Relaxed structures: I-42m Cu2CdSiTe4(103) on Pnma CaSc2O4(100)

1 cell of Cu2CdSiTe4(103) on 2 of CaSc2O4(100), with [010] along [010]; the film is strained by +2.6% and +1.8% in the plane and −1.9% along its normal. The learned potential PET-MAD placed the film on the substrate, for up to three pairs of terminations. DFT then relaxed up to 6 Å on each side of the interface, with the rest of the substrate held and the rest of the film rigid, and the same atoms of each slab alone.

The interface (16 Ca, 7 Cd, 14 Cu, 64 O, 32 Sc, 7 Si and 28 Te atoms), relaxed in r2SCAN+rVV10:
168
Lattice="-6.2789 0 0 -3.1395 -11.1033 0 0 0 56" pbc="T T F"
Ca -3.92 -1.827 7.198
Ca -0.78 -1.827 7.198
O -5.492 -3.459 7.336
O -2.353 -3.459 7.336
O -5.492 -0.228 7.9
O -2.353 -0.228 7.9
O -7.063 -6.345 8.506
O -3.924 -6.345 8.506
Sc -7.064 -4.368 8.495
Sc -3.924 -4.368 8.495
Sc -7.064 -9.936 8.604
Sc -3.924 -9.936 8.604
O -8.633 -8.811 9.071
O -5.494 -8.811 9.071
O -3.923 -2.338 9.461
O -0.783 -2.338 9.461
Sc -5.493 -6.789 9.7
Sc -2.353 -6.789 9.7
O -5.491 -4.675 9.954
O -2.352 -4.675 9.954
Sc -5.492 -1.22 10.049
Sc -2.353 -1.22 10.049
O -7.063 -10.841 10.376
O -3.924 -10.841 10.376
O -7.064 -7.482 11.175
O -3.925 -7.482 11.175
Ca -8.635 -9.281 11.542
Ca -5.495 -9.281 11.542
Ca -7.062 -3.928 11.577
Ca -3.923 -3.928 11.577
O -5.494 -1.902 11.965
O -2.355 -1.902 11.965
O -5.494 -5.29 12.738
O -2.355 -5.29 12.738
O -7.064 -10.259 13.156
O -3.924 -10.259 13.156
Sc -7.064 -6.74 13.156
Sc -3.924 -6.74 13.156
Sc -3.924 -1.245 13.243
Sc -0.785 -1.245 13.243
O -5.494 -7.95 13.714
O -2.355 -7.95 13.714
O -7.064 -3.153 14.106
O -3.924 -3.153 14.106
Sc -8.633 -9.858 14.578
Sc -5.494 -9.858 14.578
Sc -5.494 -4.363 14.665
Sc -2.355 -4.363 14.665
O -5.494 -0.845 14.665
O -2.355 -0.845 14.665
O -7.064 -5.813 15.082
O -3.924 -5.813 15.082
O -7.064 -9.188 15.872
O -3.924 -9.188 15.872
Ca -5.494 -7.251 16.213
Ca -2.355 -7.251 16.213
Ca -3.924 -1.7 16.319
Ca -0.785 -1.7 16.319
O -5.494 -3.636 16.659
O -2.355 -3.636 16.659
O -5.494 -0.261 17.449
O -2.355 -0.261 17.449
Sc -7.064 -9.915 17.867
Sc -3.924 -9.915 17.867
O -7.064 -6.396 17.867
O -3.924 -6.396 17.867
Sc -7.064 -4.306 17.953
Sc -3.924 -4.306 17.953
O -8.633 -8.705 18.425
O -5.494 -8.705 18.425
O -3.924 -2.398 18.817
O -0.785 -2.398 18.817
Sc -5.494 -6.797 19.289
Sc -2.355 -6.797 19.289
O -5.494 -4.707 19.375
O -2.355 -4.707 19.375
Sc -5.494 -1.189 19.375
Sc -2.355 -1.189 19.375
O -7.064 -10.842 19.793
O -3.924 -10.842 19.793
O -7.064 -7.456 20.562
O -3.925 -7.452 20.56
Ca -8.634 -9.462 20.944
Ca -5.492 -9.465 20.927
Ca -7.062 -3.767 20.996
Ca -3.924 -3.77 20.995
O -5.489 -1.917 21.391
O -2.349 -1.909 21.394
O -2.346 -5.291 22.134
O -5.504 -5.279 22.161
Sc -7.068 -6.774 22.488
Sc -3.927 -6.772 22.498
O -7.042 -10.28 22.558
O -3.941 -10.287 22.553
Sc -3.935 -1.257 22.807
Sc -0.759 -1.264 22.827
O -5.501 -7.919 23.036
O -2.354 -7.93 23.038
O -7.069 -3.258 23.485
O -3.911 -3.256 23.455
Sc -2.353 -4.423 23.926
Sc -8.632 -9.909 24.013
Sc -5.488 -9.856 23.988
Sc -5.488 -4.385 23.967
O -5.482 -0.81 24.042
O -2.34 -0.806 24.187
O -3.921 -5.817 24.503
O -7.082 -5.805 24.582
O -3.932 -9.071 25.109
O -7.07 -9.046 25.165
Ca -5.519 -7.356 25.362
Ca -2.387 -7.389 25.396
Cu -2.307 -1.064 26.074
Te -4.33 -2.554 26.69
Te -4.115 -7.056 28.028
Cd -3.026 -4.541 28.121
Te -0.859 -0.162 28.061
Cu -2.828 -9.114 28.655
Si -5.627 -2.108 28.83
Te -6.94 -4.212 29.528
Cu -5.63 -6.389 29.972
Te -7.218 -8.403 30.179
Cd -5.485 -10.687 30.454
Te -4.182 -1.751 30.932
Cu -2.488 -3.682 31.283
Te -3.833 -5.88 31.735
Si -2.478 -8.001 32.189
Te -3.878 -10.082 32.752
Cu -5.625 -1.145 33.013
Te -1.027 -3.082 33.359
Cd -5.644 -5.376 33.809
Te -7.296 -7.683 34.255
Cu -5.626 -9.625 34.597
Te -3.884 -0.685 34.861
Si -2.478 -2.76 35.432
Te -3.878 -4.841 35.995
Cu -2.485 -7.007 36.255
Te -4.166 -8.944 36.601
Cd -5.644 -0.135 37.051
Te -1.017 -2.442 37.498
Cu -5.626 -4.383 37.839
Te -7.024 -6.547 38.103
Si -5.617 -8.622 38.674
Te -7.018 -10.703 39.237
Cu -2.485 -1.766 39.498
Te -4.166 -3.703 39.843
Cd -2.504 -5.997 40.293
Te -4.157 -8.304 40.74
Cu -8.765 -10.246 41.081
Te -0.745 -1.306 41.345
Si -5.617 -3.381 41.916
Te -7.018 -5.462 42.479
Cu -5.625 -7.628 42.74
Te -7.306 -9.565 43.086
Cd -2.504 -0.756 43.535
Te -4.14 -3.055 43.968
Cu -2.469 -4.999 44.348
Te -3.898 -7.143 44.593
Si -8.748 -9.187 45.165
Te -0.715 -0.179 45.69
Cu -5.54 -2.283 45.984
Te -7.207 -4.266 46.299
Cd -5.703 -6.729 46.803
Cu -6.034 -10.977 46.876
Te -7.434 -8.913 47.296
Si -2.927 -4.041 47.752
Te -3.994 -1.854 48.009
Te -3.829 -5.982 48.841

The strained slab of I-42m Cu2CdSiTe4(103) alone (7 Cd, 14 Cu, 7 Si and 28 Te atoms), relaxed in r2SCAN+rVV10:
56
Lattice="-6.2789 0 0 -3.1395 -11.1033 0 0 0 35.84" pbc="T T F"
Te -4.338 -2.586 6.929
Te -4.443 -7.157 7.401
Cu -2.585 -1.117 7.74
Cd -3.084 -4.894 8.079
Te -3.734 -11.047 8.467
Cu -2.919 -8.552 8.717
Si -5.678 -2.163 9.03
Cu -5.402 -6.414 9.644
Te -7.005 -4.301 9.57
Te -7.216 -8.282 10.205
Cd -5.641 -10.649 10.608
Te -4.157 -1.861 11.074
Cu -2.473 -3.804 11.401
Te -3.9 -5.944 11.692
Si -2.471 -7.997 12.246
Te -3.872 -10.078 12.808
Cu -5.619 -1.141 13.069
Te -1.021 -3.078 13.415
Cd -5.637 -5.372 13.865
Te -7.29 -7.679 14.311
Cu -5.619 -9.62 14.653
Te -3.878 -0.681 14.917
Si -2.471 -2.756 15.488
Te -3.872 -4.837 16.051
Cu -2.479 -7.003 16.311
Te -4.16 -8.94 16.657
Cd -5.637 -0.131 17.107
Te -1.011 -2.438 17.554
Cu -5.619 -4.379 17.895
Te -7.017 -6.543 18.159
Si -5.611 -8.618 18.73
Te -7.011 -10.699 19.293
Cu -2.479 -1.762 19.554
Te -4.16 -3.699 19.899
Cd -2.498 -5.993 20.349
Te -4.15 -8.3 20.796
Cu -8.759 -10.242 21.138
Te -0.738 -1.302 21.402
Si -5.611 -3.377 21.972
Te -7.011 -5.457 22.535
Cu -5.619 -7.624 22.796
Te -7.3 -9.561 23.142
Cd -2.498 -0.752 23.591
Te -4.134 -3.051 24.024
Cu -2.462 -4.995 24.404
Te -3.892 -7.138 24.649
Si -8.742 -9.183 25.221
Te -0.709 -0.175 25.746
Cu -5.533 -2.279 26.04
Te -7.201 -4.262 26.355
Cu -6.028 -10.973 26.932
Cd -5.697 -6.725 26.859
Te -7.428 -8.909 27.352
Si -2.921 -4.037 27.808
Te -3.988 -1.849 28.065
Te -3.823 -5.978 28.898

The interface (16 Ca, 7 Cd, 14 Cu, 64 O, 32 Sc, 7 Si and 28 Te atoms), relaxed in r2SCAN+rVV10:
168
Lattice="-6.2789 0 0 -3.1395 -11.1033 0 0 0 56" pbc="T T F"
Ca -3.92 -1.827 7.299
Ca -0.78 -1.827 7.299
O -5.492 -3.459 7.438
O -2.353 -3.459 7.438
O -5.492 -0.228 8.002
O -2.353 -0.228 8.002
O -7.063 -6.345 8.608
O -3.924 -6.345 8.608
Sc -7.064 -4.368 8.597
Sc -3.924 -4.368 8.597
Sc -7.064 -9.936 8.705
Sc -3.924 -9.936 8.705
O -8.633 -8.811 9.172
O -5.494 -8.811 9.172
O -3.923 -2.338 9.562
O -0.783 -2.338 9.562
Sc -5.493 -6.789 9.802
Sc -2.353 -6.789 9.802
O -5.491 -4.675 10.055
O -2.352 -4.675 10.055
Sc -5.492 -1.22 10.15
Sc -2.353 -1.22 10.15
O -7.063 -10.841 10.477
O -3.924 -10.841 10.477
O -7.064 -7.482 11.276
O -3.925 -7.482 11.276
Ca -8.635 -9.281 11.643
Ca -5.495 -9.281 11.643
Ca -7.062 -3.928 11.679
Ca -3.923 -3.928 11.679
O -5.494 -1.902 12.066
O -2.355 -1.902 12.066
O -5.494 -5.29 12.84
O -2.355 -5.29 12.84
O -7.064 -10.259 13.257
O -3.924 -10.259 13.257
Sc -7.064 -6.74 13.258
Sc -3.924 -6.74 13.258
Sc -3.924 -1.245 13.344
Sc -0.785 -1.245 13.344
O -5.494 -7.95 13.816
O -2.355 -7.95 13.816
O -7.064 -3.153 14.207
O -3.924 -3.153 14.207
Sc -8.633 -9.858 14.679
Sc -5.494 -9.858 14.679
Sc -5.494 -4.363 14.766
Sc -2.355 -4.363 14.766
O -5.494 -0.845 14.766
O -2.355 -0.845 14.766
O -7.064 -5.813 15.183
O -3.924 -5.813 15.183
O -7.064 -9.188 15.974
O -3.924 -9.188 15.974
Ca -5.494 -7.251 16.314
Ca -2.355 -7.251 16.314
Ca -3.924 -1.7 16.42
Ca -0.785 -1.7 16.42
O -5.494 -3.636 16.761
O -2.355 -3.636 16.761
O -5.494 -0.261 17.551
O -2.355 -0.261 17.551
Sc -7.064 -9.915 17.968
Sc -3.924 -9.915 17.968
O -7.064 -6.396 17.968
O -3.924 -6.396 17.968
Sc -7.064 -4.306 18.055
Sc -3.924 -4.306 18.055
O -8.633 -8.705 18.527
O -5.494 -8.705 18.527
O -3.924 -2.398 18.918
O -0.785 -2.398 18.918
Sc -5.494 -6.797 19.39
Sc -2.355 -6.797 19.39
O -5.494 -4.707 19.477
O -2.355 -4.707 19.477
Sc -5.494 -1.189 19.477
Sc -2.355 -1.189 19.477
O -7.064 -10.842 19.894
O -3.924 -10.842 19.894
O -7.062 -7.458 20.666
O -3.923 -7.462 20.673
Ca -8.627 -9.455 21.037
Ca -5.492 -9.463 21.036
Ca -7.066 -3.78 21.091
Ca -3.914 -3.772 21.094
O -5.479 -1.912 21.484
O -2.348 -1.902 21.487
O -5.478 -5.29 22.233
O -2.359 -5.294 22.265
Sc -7.062 -6.768 22.603
Sc -3.919 -6.778 22.605
O -7.031 -10.275 22.69
O -3.932 -10.26 22.669
Sc -3.928 -1.267 22.928
Sc -0.746 -1.249 22.861
O -5.496 -7.913 23.178
O -2.345 -7.934 23.154
O -7.059 -3.258 23.519
O -3.91 -3.259 23.556
Sc -5.488 -4.399 24.013
Sc -8.629 -9.91 24.111
Sc -5.478 -9.847 24.122
Sc -2.344 -4.389 24.076
O -5.492 -0.804 24.129
O -2.313 -0.821 24.261
O -7.039 -5.813 24.601
O -3.938 -5.807 24.668
O -7.056 -9.048 25.293
O -3.938 -9.012 25.259
Ca -2.363 -7.366 25.456
Ca -5.508 -7.328 25.551
Te -1.743 -1.84 26.299
Te -7.818 -5.677 27.943
Te -8.399 -9.909 28.034
Si -7.045 -3.275 28.214
Cd -3.311 -0.785 28.365
Cu -6.972 -7.951 28.633
Te -4.71 -3.301 29.047
Cu -3.462 -5.455 29.612
Te -4.772 -7.614 29.723
Si -3.353 -9.694 30.23
Cu -6.535 -2.756 30.786
Te -1.729 -0.569 30.78
Te -1.923 -4.706 31.52
Cd -6.575 -7.041 31.873
Te -8.269 -9.286 32.332
Cu -3.459 -0.124 32.674
Te -4.857 -2.288 32.938
Si -3.45 -4.363 33.508
Te -4.851 -6.444 34.071
Cu -3.458 -8.611 34.332
Te -5.139 -10.547 34.678
Cd -6.616 -1.738 35.127
Te -1.99 -4.045 35.574
Cu -6.598 -5.987 35.916
Te -7.996 -8.15 36.18
Si -6.59 -10.225 36.75
Te -4.851 -1.203 37.313
Cu -3.458 -3.369 37.574
Te -5.139 -5.306 37.92
Cd -3.477 -7.601 38.37
Te -5.129 -9.907 38.816
Cu -0.319 -0.746 39.158
Te -1.717 -2.909 39.422
Si -6.59 -4.984 39.993
Te -7.99 -7.065 40.556
Cu -6.598 -9.232 40.816
Te -5.139 -0.065 41.162
Cd -3.477 -2.359 41.612
Te -5.129 -4.666 42.059
Cu -3.459 -6.608 42.4
Te -4.857 -8.771 42.664
Si -3.45 -10.846 43.235
Te -1.733 -1.791 43.771
Cu -6.587 -3.933 44.072
Te -1.997 -5.881 44.396
Cd -6.628 -8.189 44.867
Te -8.19 -10.559 45.254
Cu -3.225 -1.326 45.832
Te -4.848 -3.434 45.909
Si -3.518 -5.571 46.436
Cu -3.912 -10.344 46.74
Te -4.696 -7.788 46.987
Cd -0.941 -2.827 47.404
Cu -6.71 -6.616 47.686
Te -2.327 -0.564 48.095
Te -2.187 -5.153 48.531

The strained slab of I-42m Cu2CdSiTe4(103) alone (7 Cd, 14 Cu, 7 Si and 28 Te atoms), relaxed in r2SCAN+rVV10:
56
Lattice="-6.2789 0 0 -3.1395 -11.1033 0 0 0 35.84" pbc="T T F"
Te -1.123 -2.163 6.926
Te -7.538 -6.268 7.788
Si -6.484 -4.072 8.057
Te -7.809 -10.319 8.48
Cu -6.43 -8.24 8.884
Cd -2.957 -1.399 8.982
Te -4.47 -3.859 9.487
Cu -2.812 -5.836 9.811
Te -4.255 -7.949 10.069
Si -2.86 -10.042 10.609
Te -1.161 -0.982 11.191
Cu -6.015 -3.133 11.437
Te -7.68 -5.087 11.828
Cd -6.025 -7.393 12.237
Te -7.709 -9.658 12.697
Cu -2.899 -0.496 13.039
Te -4.297 -2.66 13.303
Si -2.891 -4.735 13.874
Te -4.291 -6.816 14.437
Cu -2.898 -8.982 14.697
Te -4.579 -10.919 15.043
Cd -6.056 -2.11 15.493
Te -1.43 -4.417 15.94
Cu -6.038 -6.359 16.281
Te -7.436 -8.522 16.545
Si -6.03 -10.597 17.116
Te -4.291 -1.575 17.679
Cu -2.898 -3.741 17.939
Te -4.579 -5.678 18.285
Cd -2.917 -7.972 18.735
Te -4.569 -10.279 19.182
Cu -6.038 -1.117 19.524
Te -1.157 -3.281 19.787
Si -6.03 -5.356 20.358
Te -7.43 -7.437 20.921
Cu -6.038 -9.603 21.182
Te -4.579 -0.437 21.528
Cd -2.917 -2.731 21.977
Te -4.569 -5.038 22.424
Cu -2.899 -6.979 22.766
Te -4.297 -9.143 23.03
Si -6.03 -0.114 23.601
Te -1.173 -2.163 24.136
Cu -6.027 -4.304 24.437
Te -7.716 -6.253 24.761
Cd -6.068 -8.561 25.232
Te -7.63 -10.931 25.619
Cu -2.666 -1.698 26.198
Te -4.288 -3.806 26.274
Si -2.958 -5.943 26.802
Cu -3.352 -10.716 27.105
Te -4.136 -8.16 27.352
Cd -6.66 -3.199 27.77
Cu -6.151 -6.988 28.052
Te -1.767 -0.935 28.461
Te -1.627 -5.525 28.896
